Relaxed point defects in Cr2Ti3Si3 (P63/mcm)

Each is one defect in a periodic cell, named by the atoms that it adds and removes. Nearby atoms may have rearranged, and its site needn't be the most stable one. Unless it was free, the lattice is the bulk crystal's, which may come from another functional.

One interstitial N atom (Cr12NSi18Ti18), relaxed in r2SCAN with the lattice free:
49
Lattice="3.6198 -6.2697 -4.8242 -7.2397 0 -4.8242 0 0 -14.4727" pbc="T T T"
Ti -1.82 -6.263 -22.911
Ti -4.457 -4.741 -22.911
Si -0.657 -6.263 -20.493
Ti -2.708 -4.757 -20.508
Si -5.038 -3.734 -20.493
Ti -1.865 -6.263 -18.064
Si 0.733 -6.263 -18.091
Ti -4.434 -4.78 -18.064
Si -2.102 -3.707 -18.121
Si -5.733 -2.53 -18.091
N -3.578 -6.263 -16.883
Cr 0.032 -4.179 -16.883
Cr -3.578 -2.095 -16.883
Ti 1.922 -6.263 -15.684
Ti -2.721 -4.78 -15.702
Si -1.422 -2.53 -15.674
Ti -6.328 -1.5 -15.684
Si -0.626 -6.263 -15.645
Si -5.053 -3.707 -15.645
Cr 0.042 -4.16 -14.471
Cr -3.566 -2.077 -14.471
Ti -1.838 -6.263 -13.258
Si 0.711 -6.263 -13.296
Ti -4.448 -4.757 -13.258
Si -2.118 -3.734 -13.273
Si -5.722 -2.549 -13.296
Ti -0.837 -1.516 -13.263
Cr 0.052 -4.179 -12.059
Cr -3.588 -2.078 -12.059
Si -0.649 -6.263 -10.85
Ti 1.949 -6.263 -10.877
Ti -2.699 -4.741 -10.854
Si -5.042 -3.727 -10.85
Ti -6.341 -1.477 -10.877
Si -1.418 -2.523 -10.844
Cr 0.03 -4.18 -9.646
Cr -3.578 -2.097 -9.646
Si 0.742 -6.263 -8.449
Si -2.113 -3.727 -8.443
Si -5.737 -2.523 -8.449
Ti -0.814 -1.477 -8.416
Cr 0.042 -4.162 -7.234
Cr -3.568 -2.078 -7.234
Ti 1.904 -6.263 -6.03
Si -1.433 -2.549 -5.997
Ti -6.319 -1.516 -6.03
Cr 0.054 -4.18 -4.822
Cr -3.59 -2.077 -4.822
Ti -0.828 -1.5 -3.609
